Relaxed structures from a DFT study of the reaction Si2H6(g) → SiH3* + SiH3* (dissociative adsorption) at two neighbouring atoms of a step's edge (bare Si and bare Si) on otherwise H-covered Si(001)-2×1 with unrebonded SB steps

They can include metastable forms and reference structures, such as a clean host or a free molecule. Learned potentials proposed many of the starting structures, and made any amorphous part.

A slab (H104Si206, net moment 2 μB), relaxed in r2SCAN+rVV10 with the first 128 atoms held:
310
Lattice="15.3748 0 0 0 30.7495 0 0 0 25" pbc="T T F"
H 1.922 0.789 6
H 5.766 0.789 6
H 9.609 0.789 6
H 13.453 0.789 6
H 1.922 3.055 6
H 5.766 3.055 6
H 9.609 3.055 6
H 13.453 3.055 6
H 1.922 4.633 6
H 5.766 4.633 6
H 9.609 4.633 6
H 13.453 4.633 6
H 1.922 6.899 6
H 5.766 6.899 6
H 9.609 6.899 6
H 13.453 6.899 6
H 1.922 8.476 6
H 5.766 8.476 6
H 9.609 8.476 6
H 13.453 8.476 6
H 1.922 10.742 6
H 5.766 10.742 6
H 9.609 10.742 6
H 13.453 10.742 6
H 1.922 12.32 6
H 5.766 12.32 6
H 9.609 12.32 6
H 13.453 12.32 6
H 1.922 14.586 6
H 5.766 14.586 6
H 9.609 14.586 6
H 13.453 14.586 6
H 1.922 16.164 6
H 5.766 16.164 6
H 9.609 16.164 6
H 13.453 16.164 6
H 1.922 18.43 6
H 5.766 18.43 6
H 9.609 18.43 6
H 13.453 18.43 6
H 1.922 20.007 6
H 5.766 20.007 6
H 9.609 20.007 6
H 13.453 20.007 6
H 1.922 22.273 6
H 5.766 22.273 6
H 9.609 22.273 6
H 13.453 22.273 6
H 1.922 23.851 6
H 5.766 23.851 6
H 9.609 23.851 6
H 13.453 23.851 6
H 1.922 26.117 6
H 5.766 26.117 6
H 9.609 26.117 6
H 13.453 26.117 6
H 1.922 27.695 6
H 5.766 27.695 6
H 9.609 27.695 6
H 13.453 27.695 6
H 1.922 29.961 6
H 5.766 29.961 6
H 9.609 29.961 6
H 13.453 29.961 6
Si 1.922 1.922 6.968
Si 5.766 1.922 6.968
Si 9.609 1.922 6.968
Si 13.453 1.922 6.968
Si 1.922 5.766 6.968
Si 5.766 5.766 6.968
Si 9.609 5.766 6.968
Si 13.453 5.766 6.968
Si 1.922 9.609 6.968
Si 5.766 9.609 6.968
Si 9.609 9.609 6.968
Si 13.453 9.609 6.968
Si 1.922 13.453 6.968
Si 5.766 13.453 6.968
Si 9.609 13.453 6.968
Si 13.453 13.453 6.968
Si 1.922 17.297 6.968
Si 5.766 17.297 6.968
Si 9.609 17.297 6.968
Si 13.453 17.297 6.968
Si 1.922 21.14 6.968
Si 5.766 21.14 6.968
Si 9.609 21.14 6.968
Si 13.453 21.14 6.968
Si 1.922 24.984 6.968
Si 5.766 24.984 6.968
Si 9.609 24.984 6.968
Si 13.453 24.984 6.968
Si 1.922 28.828 6.968
Si 5.766 28.828 6.968
Si 9.609 28.828 6.968
Si 13.453 28.828 6.968
Si 0 1.922 8.327
Si 3.844 1.922 8.327
Si 7.687 1.922 8.327
Si 11.531 1.922 8.327
Si 0 5.766 8.327
Si 3.844 5.766 8.327
Si 7.687 5.766 8.327
Si 11.531 5.766 8.327
Si 0 9.609 8.327
Si 3.844 9.609 8.327
Si 7.687 9.609 8.327
Si 11.531 9.609 8.327
Si 0 13.453 8.327
Si 3.844 13.453 8.327
Si 7.687 13.453 8.327
Si 11.531 13.453 8.327
Si 0 17.297 8.327
Si 3.844 17.297 8.327
Si 7.687 17.297 8.327
Si 11.531 17.297 8.327
Si 0 21.14 8.327
Si 3.844 21.14 8.327
Si 7.687 21.14 8.327
Si 11.531 21.14 8.327
Si 0 24.984 8.327
Si 3.844 24.984 8.327
Si 7.687 24.984 8.327
Si 11.531 24.984 8.327
Si 0 28.828 8.327
Si 3.844 28.828 8.327
Si 7.687 28.828 8.327
Si 11.531 28.828 8.327
Si 0 0.002 9.624
Si 3.844 0.002 9.624
Si 7.688 0.001 9.624
Si 11.531 0.001 9.624
Si 0.001 7.686 9.624
Si 3.845 7.686 9.625
Si 7.688 7.686 9.626
Si 11.532 7.686 9.624
Si 0.001 3.843 9.745
Si 3.842 3.842 9.743
Si 7.689 3.843 9.744
Si 11.532 3.842 9.743
Si 3.863 11.513 9.718
Si 7.671 11.513 9.717
Si 11.545 11.513 9.717
Si 15.358 11.514 9.716
Si 3.861 15.373 9.683
Si 7.662 15.37 9.687
Si 11.555 15.372 9.685
Si 15.354 15.373 9.683
Si 3.878 19.218 9.683
Si 7.654 19.217 9.684
Si 11.565 19.218 9.683
Si 15.341 19.218 9.683
Si 3.864 23.065 9.686
Si 7.667 23.065 9.686
Si 11.552 23.065 9.686
Si 15.355 23.065 9.686
Si 3.861 26.923 9.714
Si 7.67 26.923 9.714
Si 11.548 26.924 9.714
Si 15.358 26.923 9.714
Si 1.922 0.02 10.932
Si 5.766 0.005 10.932
Si 9.609 0.019 10.932
Si 13.453 0.006 10.932
Si 1.923 7.667 10.932
Si 5.766 7.68 10.935
Si 9.611 7.664 10.933
Si 13.454 7.68 10.932
Si 1.919 15.333 10.989
Si 9.61 15.328 10.986
Si 1.922 19.219 10.954
Si 9.61 19.215 10.956
Si 1.922 23.11 10.994
Si 9.61 23.109 10.993
Si 5.763 3.839 11.146
Si 9.613 3.838 11.149
Si 1.922 11.445 11.054
Si 9.607 11.438 11.059
Si 5.769 11.512 11.149
Si 13.451 11.515 11.141
Si 5.759 15.384 11.101
Si 13.454 15.386 11.099
Si 5.765 19.216 11.127
Si 13.453 19.217 11.126
Si 5.765 23.051 11.099
Si 13.453 23.051 11.099
Si 5.765 26.919 11.14
Si 13.453 26.919 11.14
Si 1.922 26.994 11.052
Si 9.609 26.994 11.051
Si 1.922 3.843 11.153
Si 13.453 3.843 11.151
Si 1.917 13.391 12.328
Si 9.613 13.379 12.339
Si 1.922 17.288 12.269
Si 9.611 17.279 12.27
Si 1.922 21.151 12.268
Si 9.61 21.151 12.267
Si 1.922 25.055 12.334
Si 9.61 25.054 12.332
Si 1.922 1.831 12.416
Si 5.765 1.824 12.41
Si 9.61 1.829 12.415
Si 13.453 1.825 12.411
Si 9.616 5.848 12.409
Si 1.922 5.855 12.415
Si 5.762 5.853 12.405
Si 13.454 5.861 12.411
Si 1.923 9.487 12.401
Si 5.768 9.495 12.421
Si 9.611 9.482 12.406
Si 13.454 9.5 12.408
Si 1.922 28.949 12.399
Si 5.766 28.934 12.408
Si 9.609 28.948 12.399
Si 13.453 28.934 12.407
Si 5.752 13.476 12.504
Si 13.454 13.476 12.5
Si 5.765 17.292 12.526
Si 13.452 17.293 12.524
Si 5.765 21.143 12.522
Si 13.453 21.143 12.521
Si 5.766 24.956 12.495
Si 13.453 24.956 12.495
Si -0.001 1.21 13.629
Si 3.845 1.21 13.628
Si 7.687 1.21 13.627
Si 11.532 1.209 13.628
Si 0 6.476 13.628
Si 3.845 6.471 13.628
Si 7.688 6.45 13.616
Si 11.533 6.475 13.629
Si 0.002 8.887 13.624
Si 3.841 8.882 13.63
Si 7.693 8.854 13.621
Si 11.534 8.888 13.628
Si 0.001 29.548 13.624
Si 3.843 29.548 13.624
Si 7.688 29.548 13.623
Si 11.531 29.547 13.624
Si 11.46 13.532 13.743
Si 7.758 13.569 13.723
Si 0.072 13.482 13.77
Si 3.757 13.482 13.774
Si 0.11 17.299 13.762
Si 3.731 17.297 13.764
Si 7.8 17.311 13.761
Si 11.42 17.302 13.764
Si 0.111 21.14 13.761
Si 3.733 21.14 13.761
Si 7.799 21.15 13.76
Si 11.421 21.146 13.76
Si 0.071 24.958 13.768
Si 3.773 24.957 13.768
Si 7.759 24.963 13.767
Si 11.46 24.961 13.767
H 0.097 12.263 14.639
H 3.701 12.259 14.633
H 0.088 26.175 14.639
H 3.757 26.175 14.64
H 7.775 26.185 14.633
H 11.443 26.18 14.635
H 3.848 1.738 15.025
H 7.684 1.739 15.024
H 11.534 1.738 15.025
H 15.372 1.738 15.025
H 3.847 5.939 15.023
H 7.686 5.926 15.014
H 11.534 5.943 15.025
H 15.373 5.946 15.025
H 7.711 9.329 15.035
H 0.008 9.416 15.02
H 3.827 9.407 15.027
H 11.531 9.417 15.024
Si 0.712 15.39 14.999
Si 3.123 15.39 15.003
Si 8.41 15.409 15.009
Si 10.814 15.393 15.012
Si 0.718 19.22 14.979
Si 3.125 19.219 14.98
Si 8.407 19.233 14.979
Si 10.813 19.227 14.979
Si 0.716 23.05 14.996
Si 3.128 23.05 14.996
Si 8.404 23.058 14.996
Si 10.815 23.055 14.996
H 0.008 29.018 15.019
H 3.836 29.018 15.019
H 7.695 29.019 15.019
H 11.524 29.017 15.019
H 5.961 11.171 15.236
H 9.452 11.336 15.253
H 0.172 15.408 16.391
H 3.661 15.406 16.395
H 7.853 15.419 16.393
H 11.358 15.418 16.401
H 0.181 19.22 16.372
H 3.661 19.22 16.373
H 7.868 19.227 16.371
H 11.35 19.226 16.372
H 0.18 23.032 16.389
H 3.664 23.032 16.389
H 7.867 23.036 16.388
H 11.352 23.035 16.388
Si 6.496 11.825 16.455
H 6.03 13.238 16.471
Si 8.84 11.688 16.56
H 9.407 12.992 16.998
H 9.246 10.654 17.55
H 5.905 11.139 17.638

A slab (H104Si206, net moment 2 μB), relaxed in r2SCAN+rVV10 with the first 128 atoms held:
310
Lattice="15.3748 0 0 0 30.7495 0 0 0 25" pbc="T T F"
H 1.922 0.789 6
H 5.766 0.789 6
H 9.609 0.789 6
H 13.453 0.789 6
H 1.922 3.055 6
H 5.766 3.055 6
H 9.609 3.055 6
H 13.453 3.055 6
H 1.922 4.633 6
H 5.766 4.633 6
H 9.609 4.633 6
H 13.453 4.633 6
H 1.922 6.899 6
H 5.766 6.899 6
H 9.609 6.899 6
H 13.453 6.899 6
H 1.922 8.476 6
H 5.766 8.476 6
H 9.609 8.476 6
H 13.453 8.476 6
H 1.922 10.742 6
H 5.766 10.742 6
H 9.609 10.742 6
H 13.453 10.742 6
H 1.922 12.32 6
H 5.766 12.32 6
H 9.609 12.32 6
H 13.453 12.32 6
H 1.922 14.586 6
H 5.766 14.586 6
H 9.609 14.586 6
H 13.453 14.586 6
H 1.922 16.164 6
H 5.766 16.164 6
H 9.609 16.164 6
H 13.453 16.164 6
H 1.922 18.43 6
H 5.766 18.43 6
H 9.609 18.43 6
H 13.453 18.43 6
H 1.922 20.007 6
H 5.766 20.007 6
H 9.609 20.007 6
H 13.453 20.007 6
H 1.922 22.273 6
H 5.766 22.273 6
H 9.609 22.273 6
H 13.453 22.273 6
H 1.922 23.851 6
H 5.766 23.851 6
H 9.609 23.851 6
H 13.453 23.851 6
H 1.922 26.117 6
H 5.766 26.117 6
H 9.609 26.117 6
H 13.453 26.117 6
H 1.922 27.695 6
H 5.766 27.695 6
H 9.609 27.695 6
H 13.453 27.695 6
H 1.922 29.961 6
H 5.766 29.961 6
H 9.609 29.961 6
H 13.453 29.961 6
Si 1.922 1.922 6.968
Si 5.766 1.922 6.968
Si 9.609 1.922 6.968
Si 13.453 1.922 6.968
Si 1.922 5.766 6.968
Si 5.766 5.766 6.968
Si 9.609 5.766 6.968
Si 13.453 5.766 6.968
Si 1.922 9.609 6.968
Si 5.766 9.609 6.968
Si 9.609 9.609 6.968
Si 13.453 9.609 6.968
Si 1.922 13.453 6.968
Si 5.766 13.453 6.968
Si 9.609 13.453 6.968
Si 13.453 13.453 6.968
Si 1.922 17.297 6.968
Si 5.766 17.297 6.968
Si 9.609 17.297 6.968
Si 13.453 17.297 6.968
Si 1.922 21.14 6.968
Si 5.766 21.14 6.968
Si 9.609 21.14 6.968
Si 13.453 21.14 6.968
Si 1.922 24.984 6.968
Si 5.766 24.984 6.968
Si 9.609 24.984 6.968
Si 13.453 24.984 6.968
Si 1.922 28.828 6.968
Si 5.766 28.828 6.968
Si 9.609 28.828 6.968
Si 13.453 28.828 6.968
Si 0 1.922 8.327
Si 3.844 1.922 8.327
Si 7.687 1.922 8.327
Si 11.531 1.922 8.327
Si 0 5.766 8.327
Si 3.844 5.766 8.327
Si 7.687 5.766 8.327
Si 11.531 5.766 8.327
Si 0 9.609 8.327
Si 3.844 9.609 8.327
Si 7.687 9.609 8.327
Si 11.531 9.609 8.327
Si 0 13.453 8.327
Si 3.844 13.453 8.327
Si 7.687 13.453 8.327
Si 11.531 13.453 8.327
Si 0 17.297 8.327
Si 3.844 17.297 8.327
Si 7.687 17.297 8.327
Si 11.531 17.297 8.327
Si 0 21.14 8.327
Si 3.844 21.14 8.327
Si 7.687 21.14 8.327
Si 11.531 21.14 8.327
Si 0 24.984 8.327
Si 3.844 24.984 8.327
Si 7.687 24.984 8.327
Si 11.531 24.984 8.327
Si 0 28.828 8.327
Si 3.844 28.828 8.327
Si 7.687 28.828 8.327
Si 11.531 28.828 8.327
Si 0 0.002 9.624
Si 3.844 0.002 9.624
Si 7.688 0.001 9.624
Si 11.531 0.002 9.624
Si 0.001 7.686 9.624
Si 3.845 7.686 9.625
Si 7.688 7.686 9.626
Si 11.532 7.685 9.624
Si 0.001 3.843 9.745
Si 3.842 3.843 9.744
Si 7.689 3.843 9.745
Si 11.532 3.843 9.744
Si 3.863 11.513 9.718
Si 7.67 11.513 9.717
Si 11.546 11.513 9.716
Si 15.358 11.514 9.715
Si 3.859 15.373 9.683
Si 7.661 15.37 9.687
Si 11.555 15.371 9.685
Si 15.354 15.373 9.682
Si 3.878 19.218 9.683
Si 7.654 19.217 9.684
Si 11.565 19.218 9.683
Si 15.341 19.218 9.683
Si 3.864 23.065 9.686
Si 7.667 23.065 9.686
Si 11.552 23.065 9.686
Si 15.355 23.065 9.686
Si 3.861 26.923 9.714
Si 7.67 26.923 9.714
Si 11.548 26.923 9.714
Si 15.358 26.923 9.714
Si 1.922 0.021 10.932
Si 5.765 0.005 10.932
Si 9.609 0.019 10.932
Si 13.453 0.006 10.932
Si 1.923 7.667 10.932
Si 5.766 7.679 10.935
Si 9.611 7.664 10.932
Si 13.454 7.68 10.932
Si 1.918 15.333 10.989
Si 9.609 15.329 10.985
Si 1.922 19.219 10.954
Si 9.61 19.216 10.956
Si 1.922 23.11 10.995
Si 9.609 23.109 10.993
Si 5.764 3.839 11.147
Si 9.612 3.839 11.15
Si 1.922 11.445 11.054
Si 9.608 11.438 11.057
Si 5.768 11.511 11.148
Si 13.452 11.515 11.14
Si 5.758 15.384 11.101
Si 13.454 15.386 11.099
Si 5.765 19.216 11.127
Si 13.453 19.217 11.126
Si 5.765 23.051 11.1
Si 13.453 23.051 11.099
Si 5.765 26.919 11.14
Si 13.453 26.919 11.14
Si 1.922 26.994 11.052
Si 9.609 26.994 11.051
Si 1.921 3.843 11.153
Si 13.453 3.843 11.151
Si 1.916 13.391 12.326
Si 9.614 13.379 12.337
Si 1.921 17.288 12.269
Si 9.611 17.28 12.27
Si 1.922 21.151 12.268
Si 9.609 21.151 12.267
Si 1.922 25.055 12.334
Si 9.609 25.054 12.333
Si 1.922 1.831 12.416
Si 5.765 1.824 12.411
Si 9.61 1.829 12.416
Si 13.453 1.825 12.411
Si 9.616 5.849 12.411
Si 1.921 5.855 12.415
Si 5.762 5.854 12.406
Si 13.454 5.861 12.411
Si 1.923 9.487 12.4
Si 5.767 9.496 12.42
Si 9.611 9.482 12.404
Si 13.454 9.5 12.408
Si 1.922 28.949 12.399
Si 5.766 28.934 12.408
Si 9.609 28.948 12.4
Si 13.453 28.934 12.407
Si 5.75 13.475 12.503
Si 13.456 13.476 12.499
Si 5.765 17.291 12.526
Si 13.452 17.292 12.525
Si 5.765 21.142 12.522
Si 13.453 21.143 12.522
Si 5.765 24.956 12.496
Si 13.453 24.956 12.495
Si -0.001 1.21 13.629
Si 3.844 1.21 13.629
Si 7.687 1.21 13.628
Si 11.532 1.209 13.629
Si 0 6.476 13.629
Si 3.844 6.472 13.628
Si 7.688 6.452 13.618
Si 11.533 6.476 13.629
Si 0.002 8.888 13.624
Si 3.841 8.883 13.629
Si 7.693 8.856 13.619
Si 11.534 8.889 13.628
Si 0.001 29.548 13.624
Si 3.843 29.548 13.624
Si 7.688 29.548 13.624
Si 11.531 29.547 13.624
Si 11.461 13.533 13.74
Si 7.757 13.573 13.717
Si 0.073 13.481 13.77
Si 3.754 13.481 13.773
Si 0.11 17.298 13.762
Si 3.731 17.297 13.764
Si 7.8 17.31 13.762
Si 11.42 17.3 13.765
Si 0.111 21.14 13.761
Si 3.733 21.139 13.762
Si 7.798 21.148 13.76
Si 11.421 21.145 13.76
Si 0.071 24.957 13.768
Si 3.773 24.957 13.769
Si 7.759 24.962 13.768
Si 11.46 24.96 13.767
H 0.097 12.262 14.638
H 3.695 12.258 14.631
H 0.087 26.175 14.64
H 3.757 26.174 14.64
H 7.775 26.182 14.635
H 11.444 26.179 14.636
H 3.848 1.738 15.025
H 7.684 1.738 15.024
H 11.534 1.738 15.025
H 15.372 1.738 15.025
H 3.846 5.94 15.024
H 7.686 5.926 15.016
H 11.534 5.946 15.025
H 15.373 5.947 15.025
H 7.712 9.337 15.032
H 0.008 9.417 15.02
H 3.827 9.408 15.026
H 11.528 9.421 15.023
Si 0.712 15.389 15
Si 3.123 15.389 15.003
Si 8.41 15.408 15.01
Si 10.814 15.391 15.012
Si 0.717 19.219 14.98
Si 3.125 19.219 14.98
Si 8.407 19.232 14.98
Si 10.813 19.226 14.98
Si 3.127 23.05 14.996
Si 0.716 23.05 14.996
Si 8.404 23.057 14.996
Si 10.815 23.054 14.996
H 0.008 29.018 15.019
H 3.836 29.018 15.019
H 7.695 29.019 15.019
H 11.524 29.018 15.019
H 5.948 11.187 15.197
H 9.447 11.392 15.256
Si 6.47 11.822 16.432
H 0.172 15.407 16.391
H 3.661 15.405 16.395
H 7.854 15.414 16.394
H 11.36 15.415 16.4
H 0.18 19.22 16.373
H 3.661 19.219 16.373
H 7.868 19.227 16.372
H 11.351 19.225 16.372
H 0.18 23.032 16.389
H 3.663 23.031 16.389
H 7.867 23.035 16.389
H 11.352 23.034 16.388
H 6.023 13.241 16.452
Si 8.808 11.651 16.573
H 9.378 12.913 17.12
H 9.181 10.54 17.489
H 5.85 11.133 17.599

A slab (H104Si206, net moment 2 μB), relaxed in r2SCAN+rVV10 with the first 128 atoms held:
310
Lattice="15.3748 0 0 0 30.7495 0 0 0 25" pbc="T T F"
H 1.922 0.789 6
H 5.766 0.789 6
H 9.609 0.789 6
H 13.453 0.789 6
H 1.922 3.055 6
H 5.766 3.055 6
H 9.609 3.055 6
H 13.453 3.055 6
H 1.922 4.633 6
H 5.766 4.633 6
H 9.609 4.633 6
H 13.453 4.633 6
H 1.922 6.899 6
H 5.766 6.899 6
H 9.609 6.899 6
H 13.453 6.899 6
H 1.922 8.476 6
H 5.766 8.476 6
H 9.609 8.476 6
H 13.453 8.476 6
H 1.922 10.742 6
H 5.766 10.742 6
H 9.609 10.742 6
H 13.453 10.742 6
H 1.922 12.32 6
H 5.766 12.32 6
H 9.609 12.32 6
H 13.453 12.32 6
H 1.922 14.586 6
H 5.766 14.586 6
H 9.609 14.586 6
H 13.453 14.586 6
H 1.922 16.164 6
H 5.766 16.164 6
H 9.609 16.164 6
H 13.453 16.164 6
H 1.922 18.43 6
H 5.766 18.43 6
H 9.609 18.43 6
H 13.453 18.43 6
H 1.922 20.007 6
H 5.766 20.007 6
H 9.609 20.007 6
H 13.453 20.007 6
H 1.922 22.273 6
H 5.766 22.273 6
H 9.609 22.273 6
H 13.453 22.273 6
H 1.922 23.851 6
H 5.766 23.851 6
H 9.609 23.851 6
H 13.453 23.851 6
H 1.922 26.117 6
H 5.766 26.117 6
H 9.609 26.117 6
H 13.453 26.117 6
H 1.922 27.695 6
H 5.766 27.695 6
H 9.609 27.695 6
H 13.453 27.695 6
H 1.922 29.961 6
H 5.766 29.961 6
H 9.609 29.961 6
H 13.453 29.961 6
Si 1.922 1.922 6.968
Si 5.766 1.922 6.968
Si 9.609 1.922 6.968
Si 13.453 1.922 6.968
Si 1.922 5.766 6.968
Si 5.766 5.766 6.968
Si 9.609 5.766 6.968
Si 13.453 5.766 6.968
Si 1.922 9.609 6.968
Si 5.766 9.609 6.968
Si 9.609 9.609 6.968
Si 13.453 9.609 6.968
Si 1.922 13.453 6.968
Si 5.766 13.453 6.968
Si 9.609 13.453 6.968
Si 13.453 13.453 6.968
Si 1.922 17.297 6.968
Si 5.766 17.297 6.968
Si 9.609 17.297 6.968
Si 13.453 17.297 6.968
Si 1.922 21.14 6.968
Si 5.766 21.14 6.968
Si 9.609 21.14 6.968
Si 13.453 21.14 6.968
Si 1.922 24.984 6.968
Si 5.766 24.984 6.968
Si 9.609 24.984 6.968
Si 13.453 24.984 6.968
Si 1.922 28.828 6.968
Si 5.766 28.828 6.968
Si 9.609 28.828 6.968
Si 13.453 28.828 6.968
Si 0 1.922 8.327
Si 3.844 1.922 8.327
Si 7.687 1.922 8.327
Si 11.531 1.922 8.327
Si 0 5.766 8.327
Si 3.844 5.766 8.327
Si 7.687 5.766 8.327
Si 11.531 5.766 8.327
Si 0 9.609 8.327
Si 3.844 9.609 8.327
Si 7.687 9.609 8.327
Si 11.531 9.609 8.327
Si 0 13.453 8.327
Si 3.844 13.453 8.327
Si 7.687 13.453 8.327
Si 11.531 13.453 8.327
Si 0 17.297 8.327
Si 3.844 17.297 8.327
Si 7.687 17.297 8.327
Si 11.531 17.297 8.327
Si 0 21.14 8.327
Si 3.844 21.14 8.327
Si 7.687 21.14 8.327
Si 11.531 21.14 8.327
Si 0 24.984 8.327
Si 3.844 24.984 8.327
Si 7.687 24.984 8.327
Si 11.531 24.984 8.327
Si 0 28.828 8.327
Si 3.844 28.828 8.327
Si 7.687 28.828 8.327
Si 11.531 28.828 8.327
Si 0 0.002 9.624
Si 3.844 0.002 9.624
Si 7.688 0.001 9.624
Si 11.531 0.001 9.624
Si 0.001 7.686 9.624
Si 3.845 7.686 9.625
Si 7.688 7.686 9.626
Si 11.532 7.686 9.624
Si 0.001 3.843 9.745
Si 3.842 3.842 9.743
Si 7.689 3.843 9.744
Si 11.533 3.842 9.743
Si 3.863 11.513 9.718
Si 7.671 11.513 9.718
Si 11.545 11.513 9.717
Si 15.358 11.514 9.716
Si 3.861 15.373 9.683
Si 7.662 15.37 9.687
Si 11.554 15.372 9.685
Si 15.354 15.373 9.683
Si 3.878 19.218 9.683
Si 7.654 19.217 9.684
Si 11.565 19.218 9.683
Si 15.34 19.218 9.683
Si 3.864 23.066 9.686
Si 7.667 23.065 9.686
Si 11.552 23.065 9.686
Si 15.355 23.065 9.686
Si 3.861 26.923 9.714
Si 7.67 26.923 9.714
Si 11.548 26.924 9.714
Si 15.358 26.923 9.714
Si 1.922 0.02 10.932
Si 5.766 0.005 10.932
Si 9.609 0.019 10.932
Si 13.453 0.006 10.932
Si 1.923 7.667 10.932
Si 5.766 7.68 10.935
Si 9.611 7.664 10.932
Si 13.454 7.68 10.932
Si 1.919 15.333 10.989
Si 9.61 15.327 10.986
Si 1.922 19.219 10.954
Si 9.61 19.215 10.956
Si 1.922 23.11 10.994
Si 9.61 23.109 10.993
Si 5.763 3.838 11.146
Si 9.613 3.838 11.149
Si 1.922 11.445 11.054
Si 9.607 11.438 11.059
Si 5.769 11.511 11.149
Si 13.451 11.515 11.141
Si 5.759 15.384 11.101
Si 13.454 15.386 11.099
Si 5.765 19.216 11.127
Si 13.452 19.217 11.126
Si 5.765 23.051 11.099
Si 13.453 23.051 11.099
Si 5.765 26.919 11.14
Si 13.453 26.919 11.14
Si 1.922 26.994 11.052
Si 9.609 26.993 11.051
Si 1.922 3.843 11.153
Si 13.454 3.843 11.151
Si 1.917 13.391 12.327
Si 9.613 13.379 12.339
Si 1.921 17.288 12.269
Si 9.611 17.279 12.27
Si 1.922 21.151 12.268
Si 9.609 21.151 12.267
Si 1.922 25.055 12.334
Si 9.61 25.054 12.332
Si 1.922 1.831 12.416
Si 5.765 1.823 12.41
Si 9.61 1.829 12.415
Si 13.453 1.825 12.411
Si 9.616 5.848 12.409
Si 1.922 5.855 12.415
Si 5.762 5.853 12.405
Si 13.454 5.861 12.411
Si 1.923 9.487 12.401
Si 5.768 9.495 12.421
Si 9.612 9.481 12.406
Si 13.454 9.5 12.408
Si 1.922 28.949 12.399
Si 5.766 28.934 12.408
Si 9.609 28.948 12.399
Si 13.453 28.934 12.407
Si 5.752 13.476 12.504
Si 13.454 13.476 12.5
Si 5.765 17.291 12.526
Si 13.452 17.293 12.524
Si 5.765 21.143 12.522
Si 13.453 21.143 12.521
Si 5.766 24.956 12.495
Si 13.453 24.956 12.495
Si -0.001 1.21 13.629
Si 3.845 1.209 13.628
Si 7.687 1.21 13.627
Si 11.532 1.209 13.628
Si 7.689 6.449 13.616
Si 0 6.476 13.628
Si 3.845 6.471 13.628
Si 11.533 6.474 13.629
Si 0.002 8.887 13.624
Si 3.841 8.882 13.63
Si 7.694 8.852 13.62
Si 11.534 8.887 13.628
Si 0.001 29.548 13.624
Si 3.843 29.547 13.624
Si 7.688 29.548 13.623
Si 11.531 29.547 13.624
Si 11.46 13.533 13.743
Si 7.758 13.57 13.723
Si 0.072 13.482 13.77
Si 3.756 13.482 13.773
Si 0.11 17.299 13.762
Si 3.731 17.297 13.764
Si 7.8 17.311 13.762
Si 11.42 17.301 13.765
Si 0.111 21.14 13.761
Si 3.733 21.14 13.761
Si 7.798 21.15 13.76
Si 11.42 21.145 13.76
Si 0.071 24.958 13.768
Si 3.773 24.957 13.768
Si 7.759 24.963 13.767
Si 11.46 24.961 13.767
H 0.097 12.262 14.638
H 3.698 12.26 14.633
H 0.088 26.175 14.639
H 3.757 26.175 14.64
H 7.775 26.185 14.633
H 11.443 26.18 14.635
H 3.848 1.738 15.025
H 7.684 1.738 15.024
H 11.534 1.738 15.025
H 15.372 1.738 15.025
H 3.847 5.939 15.023
H 7.686 5.924 15.014
H 11.535 5.943 15.024
H 15.373 5.947 15.025
H 7.712 9.326 15.035
H 0.008 9.416 15.02
H 3.827 9.407 15.027
H 11.53 9.417 15.024
Si 0.712 15.39 14.999
Si 3.123 15.39 15.003
Si 8.41 15.409 15.01
Si 10.813 15.393 15.013
Si 0.717 19.22 14.979
Si 3.125 19.219 14.98
Si 8.407 19.233 14.979
Si 10.813 19.227 14.979
Si 0.716 23.05 14.996
Si 3.128 23.05 14.996
Si 8.404 23.059 14.996
Si 10.815 23.055 14.996
H 0.008 29.018 15.019
H 3.836 29.018 15.019
H 7.695 29.019 15.019
H 11.524 29.017 15.019
H 5.968 11.181 15.178
H 9.462 11.346 15.236
Si 6.492 11.805 16.418
H 0.172 15.408 16.39
H 3.661 15.406 16.395
H 7.853 15.418 16.393
H 11.358 15.418 16.401
H 0.18 19.22 16.372
H 3.661 19.22 16.373
H 7.868 19.227 16.371
H 11.35 19.226 16.372
H 0.18 23.032 16.389
H 3.664 23.032 16.389
H 7.867 23.036 16.388
H 11.352 23.034 16.388
Si 8.834 11.666 16.544
H 6.024 13.216 16.466
H 9.395 12.96 17.02
H 9.229 10.609 17.514
H 5.89 11.088 17.578
